Relaxed surfaces of In3BrCl3 (Pm-3m)

Miller indices refer to the conventional cell with roughly a = 5.9 Å. A slab's termination, or an adsorbate's site, needn't be the most stable one. Unless it was free, the lattice is the bulk crystal's, which may come from another functional.

A (310) slab (6 Br, 18 Cl and 18 In atoms), relaxed in r2SCAN+rVV10 with the first 14 atoms held:
42
Lattice="6.0018 0 0 0 18.9794 0 0 0 24.7787" pbc="T T F"
Cl 0 4.745 10.966
In 3.001 4.745 10.966
Cl 0 14.235 10.966
In 3.001 14.235 10.966
Cl 3.001 1.898 11.915
In 0 11.388 11.915
Br 3.001 11.388 11.915
Cl 0 8.541 12.864
In 3.001 8.541 12.864
Cl 0 18.03 12.864
In 3.001 18.03 12.864
In 0 5.694 13.813
Br 3.001 5.694 13.813
Cl 3.001 15.184 13.813
In 3.001 15.826 6.927
Br 3.001 4.346 7.278
In 3.001 7.158 7.521
Cl 0 6.599 7.744
Cl 0 16.066 7.934
In 0 3.986 8.241
Cl 3.001 13.454 8.164
In 3.001 10.593 8.584
In 3.001 1.401 9.227
Cl 0 10.609 9.412
Cl 0 0.264 9.602
Br 3.001 17.158 9.84
In 0 16.859 10.306
Cl 3.001 7.887 10.543
Cl 0 3.095 14.61
In 3.001 2.865 14.948
Cl 3.001 9.197 15.138
In 3.001 12.457 15.094
Cl 0 12.631 15.443
In 0 0.03 15.543
Br 3.001 0.311 16.149
Cl 0 6.534 16.228
In 3.001 16.189 16.431
Cl 0 16.227 16.623
Cl 3.001 3.963 17.281
In 3.001 6.673 17.316
In 0 13.697 17.838
Br 3.001 13.629 18.095

A (310) slab (6 Br, 18 Cl and 18 In atoms), relaxed in r2SCAN+rVV10 with the first 18 atoms held:
42
Lattice="6.0018 0 0 0 18.9794 0 0 0 25.7276" pbc="T T F"
Cl 0 8.541 10.966
In 3.001 8.541 10.966
Cl 0 18.03 10.966
In 3.001 18.03 10.966
In 0 5.694 11.915
Br 3.001 5.694 11.915
Cl 3.001 15.184 11.915
Cl 0 2.847 12.864
In 3.001 2.847 12.864
Cl 0 12.337 12.864
In 3.001 12.337 12.864
In 0 0 13.813
Br 3.001 0 13.813
Cl 3.001 9.49 13.813
Cl 0 6.643 14.762
In 3.001 6.643 14.762
Cl 0 16.132 14.762
In 3.001 16.132 14.762
Cl 0 0.534 7.162
In 3.001 1.772 7.293
Br 3.001 17.43 7.819
Cl 0 15.193 8.237
In 3.001 4.932 8.578
Cl 3.001 7.581 8.559
In 0 17.574 8.55
In 3.001 14.365 9.253
Cl 0 4.91 9.396
Br 3.001 11.12 9.802
Cl 3.001 1.778 9.932
In 0 11.427 10.271
Cl 3.001 3.748 15.366
In 0 13.527 15.906
Br 3.001 13.463 15.993
Cl 0 0.888 16.211
In 3.001 10.285 16.492
Cl 0 10.059 16.642
In 3.001 1.32 17.028
Cl 3.001 17.141 17.237
In 0 7.493 17.354
Br 3.001 7.48 17.825
Cl 0 14.573 18.303
In 3.001 15.014 18.96

A (100) slab (6 Br, 18 Cl and 18 In atoms), relaxed in r2SCAN+rVV10 with the first 20 atoms held:
42
Lattice="8.4878 0 0 0 8.4878 0 0 0 32.3454" pbc="T T F"
In 4.244 0 13.172
Cl 2.122 2.122 13.172
Cl 6.366 2.122 13.172
In 0 4.244 13.172
Cl 2.122 6.366 13.172
Cl 6.366 6.366 13.172
Cl 0 0 16.173
Br 4.244 0 16.173
In 2.122 2.122 16.173
In 6.366 2.122 16.173
Br 0 4.244 16.173
Cl 4.244 4.244 16.173
In 2.122 6.366 16.173
In 6.366 6.366 16.173
In 4.244 0 19.174
Cl 2.122 2.122 19.174
Cl 6.366 2.122 19.174
In 0 4.244 19.174
Cl 2.122 6.366 19.174
Cl 6.366 6.366 19.174
In 3.669 0 6.847
Cl 2.108 1.967 7.886
Cl 2.108 6.521 7.886
Br 4.219 0 9.983
Br 0.343 4.244 9.959
In 6.465 2.169 10.445
In 6.465 6.319 10.445
In 2.17 2.113 10.456
Cl 3.923 4.244 10.499
In 2.17 6.375 10.456
Cl 0.357 0 10.566
Cl 8.167 0 21.847
Cl 4.601 4.244 21.779
In 2.221 2.075 21.901
In 6.414 2.131 21.89
In 2.221 6.413 21.901
In 6.414 6.357 21.89
Br 4.587 0 22.386
Br 8.463 4.244 22.362
Cl 6.352 2.277 24.46
Cl 6.352 6.211 24.46
In 7.913 4.244 25.498

A (221) slab (12 Br, 36 Cl and 36 In atoms), relaxed in r2SCAN+rVV10 with the first 34 atoms held:
84
Lattice="8.4878 0 0 0 25.4635 0 0 0 26.3436" pbc="T T F"
Cl 2.122 3.537 11.171
Cl 6.366 3.537 11.171
In 0 9.902 11.171
Cl 2.122 16.268 11.171
Cl 6.366 16.268 11.171
In 4.244 22.634 11.171
Cl 0 0 12.172
Br 4.244 0 12.172
In 2.122 6.366 12.172
In 6.366 6.366 12.172
Br 0 12.732 12.172
Cl 4.244 12.732 12.172
In 2.122 19.098 12.172
In 6.366 19.098 12.172
In 4.244 2.829 13.172
Cl 2.122 9.195 13.172
Cl 6.366 9.195 13.172
In 0 15.561 13.172
Cl 2.122 21.927 13.172
Cl 6.366 21.927 13.172
Cl 0 5.659 14.172
Br 4.244 5.659 14.172
In 2.122 12.024 14.172
In 6.366 12.024 14.172
Br 0 18.39 14.172
Cl 4.244 18.39 14.172
In 2.122 24.756 14.172
In 6.366 24.756 14.172
Cl 2.122 2.122 15.172
Cl 6.366 2.122 15.172
In 4.244 8.488 15.172
Cl 2.122 14.854 15.172
Cl 6.366 14.854 15.172
In 0 21.22 15.172
In 0 0.347 5.856
In 1.717 21.143 6.448
In 6.771 21.143 6.448
Cl 1.851 23.872 6.671
Cl 6.637 23.872 6.671
Cl 1.753 4.01 7.812
Cl 6.735 4.01 7.812
In 2.395 6.605 7.771
In 6.092 6.605 7.771
Br 4.244 20.923 8.205
Cl 4.244 0.356 8.645
Cl 0 21.115 8.616
Br 4.244 14.615 8.721
Br 0 1.04 8.869
Cl 0 14.488 9.049
In 2.163 24.342 9.468
In 6.325 24.342 9.468
In 0 3.593 9.644
Cl 2.14 11.633 9.564
Cl 6.347 11.633 9.564
In 4.244 18.401 9.714
Br 0 6.465 9.792
Cl 4.244 6.488 9.951
In 2.198 13.888 10.335
In 6.29 13.888 10.335
In 2.122 4.512 15.9
In 6.366 4.512 15.9
Cl 0 10.768 16.495
Cl 2.033 6.764 16.837
Cl 6.454 6.764 16.837
Br 4.244 11.87 16.784
In 4.244 15.302 16.833
Br 0 24.996 16.864
In 2.331 18.025 17.005
In 6.157 18.025 17.005
Cl 4.244 3.972 17.305
Cl 2.36 20.917 17.263
Cl 6.127 20.917 17.263
Cl 4.244 24.297 17.38
Br 0 3.899 17.701
In 2.236 9.779 17.736
In 6.251 9.779 17.736
Cl 0 18.145 18.314
In 0 1.365 18.607
In 2.21 23.374 18.89
In 6.278 23.374 18.89
In 4.244 20.961 19.272
Br 4.244 18.314 19.569
Cl 2.053 1.396 19.711
Cl 6.435 1.396 19.711

A (210) slab (8 Br, 24 Cl and 24 In atoms), relaxed in r2SCAN+rVV10 with the first 22 atoms held:
56
Lattice="6.0018 0 0 0 26.8409 0 0 0 25.0764" pbc="T T F"
Cl 0 0 11.196
In 3.001 0 11.196
In 0 6.71 11.196
Br 3.001 6.71 11.196
Cl 0 13.42 11.196
In 3.001 13.42 11.196
In 0 20.131 11.196
Br 3.001 20.131 11.196
Cl 0 4.026 12.538
In 3.001 4.026 12.538
Cl 3.001 10.736 12.538
Cl 0 17.447 12.538
In 3.001 17.447 12.538
Cl 3.001 24.157 12.538
In 0 1.342 13.88
Br 3.001 1.342 13.88
Cl 0 8.052 13.88
In 3.001 8.052 13.88
In 0 14.763 13.88
Br 3.001 14.763 13.88
Cl 0 21.473 13.88
In 3.001 21.473 13.88
In 3.001 1.953 7.465
Br 3.001 25.959 7.543
Cl 3.001 8.162 7.627
Cl 0 1.442 7.745
In 3.001 5.476 7.944
Br 3.001 11.759 8.331
In 3.001 18.346 8.282
In 0 25.766 8.561
In 0 12.116 8.728
Cl 0 5.656 8.812
Cl 0 18.856 9.057
In 3.001 9.447 9.83
Cl 3.001 16.28 9.942
In 3.001 23.362 9.918
Cl 0 9.449 10.03
Cl 0 22.417 10.261
Cl 3.001 2.985 10.363
Cl 3.001 5.032 14.692
Cl 0 12.344 14.796
Cl 0 25.906 14.796
In 3.001 11.745 15.167
Cl 3.001 18.5 15.24
In 3.001 24.841 15.648
Cl 0 2.616 15.991
Cl 0 15.907 16.136
In 0 9.47 16.286
In 0 22.359 16.589
Br 3.001 8.694 16.809
In 3.001 16.255 16.886
In 3.001 2.648 17.222
Cl 3.001 0.031 17.429
Cl 0 19.885 17.487
Br 3.001 22.113 17.592
In 3.001 19.357 17.977

A (110) slab (4 Br, 12 Cl and 12 In atoms), relaxed in r2SCAN+rVV10 with the first 14 atoms held:
28
Lattice="6.0018 0 0 0 8.4878 0 0 0 29.1937" pbc="T T F"
Cl 3.001 0 11.414
In 0 4.244 11.414
Br 3.001 4.244 11.414
Cl 0 2.122 13.536
In 3.001 2.122 13.536
Cl 0 6.366 13.536
In 3.001 6.366 13.536
In 0 0 15.658
Br 3.001 0 15.658
Cl 3.001 4.244 15.658
Cl 0 2.122 17.78
In 3.001 2.122 17.78
Cl 0 6.366 17.78
In 3.001 6.366 17.78
In 0 0 7.051
Br 3.001 0 7.331
Cl 3.001 4.244 7.831
Cl 0 1.919 9.219
Cl 0 6.569 9.219
In 3.001 2.049 9.349
In 3.001 6.439 9.349
In 0 4.244 19.576
Cl 3.001 0 20.222
Br 3.001 4.244 20.209
Cl 0 2.423 21.366
Cl 0 6.065 21.366
In 3.001 1.897 22.203
In 3.001 6.591 22.203

A (111) slab (4 Br, 12 Cl and 12 In atoms), relaxed in r2SCAN+rVV10 with the first 14 atoms held:
28
Lattice="8.4878 0 0 4.2439 7.3507 0 0 0 26.468" pbc="T T F"
In 8.488 2.45 10.635
In 6.366 6.126 10.635
In 10.61 6.126 10.635
Cl 2.122 1.225 12.368
Cl 6.366 1.225 12.368
Cl 4.244 4.9 12.368
Br 8.488 4.9 12.368
In 4.244 0 14.1
In 2.122 3.675 14.1
In 6.366 3.675 14.1
Br 4.244 2.45 15.833
Cl 8.488 2.45 15.833
Cl 6.366 6.126 15.833
Cl 10.61 6.126 15.833
In 2.398 1.384 6.85
In 6.09 1.384 6.85
In 4.244 4.582 6.85
Br 0 0 8.202
Cl 4.244 0.198 8.536
Cl 2.293 3.576 8.536
Cl 6.194 3.576 8.536
In 2.056 1.187 17.405
In 6.432 1.187 17.405
In 4.244 4.977 17.405
Cl 4.244 0.292 18.509
Cl 2.375 3.529 18.509
Cl 6.113 3.529 18.509
Br 0 0 19.03
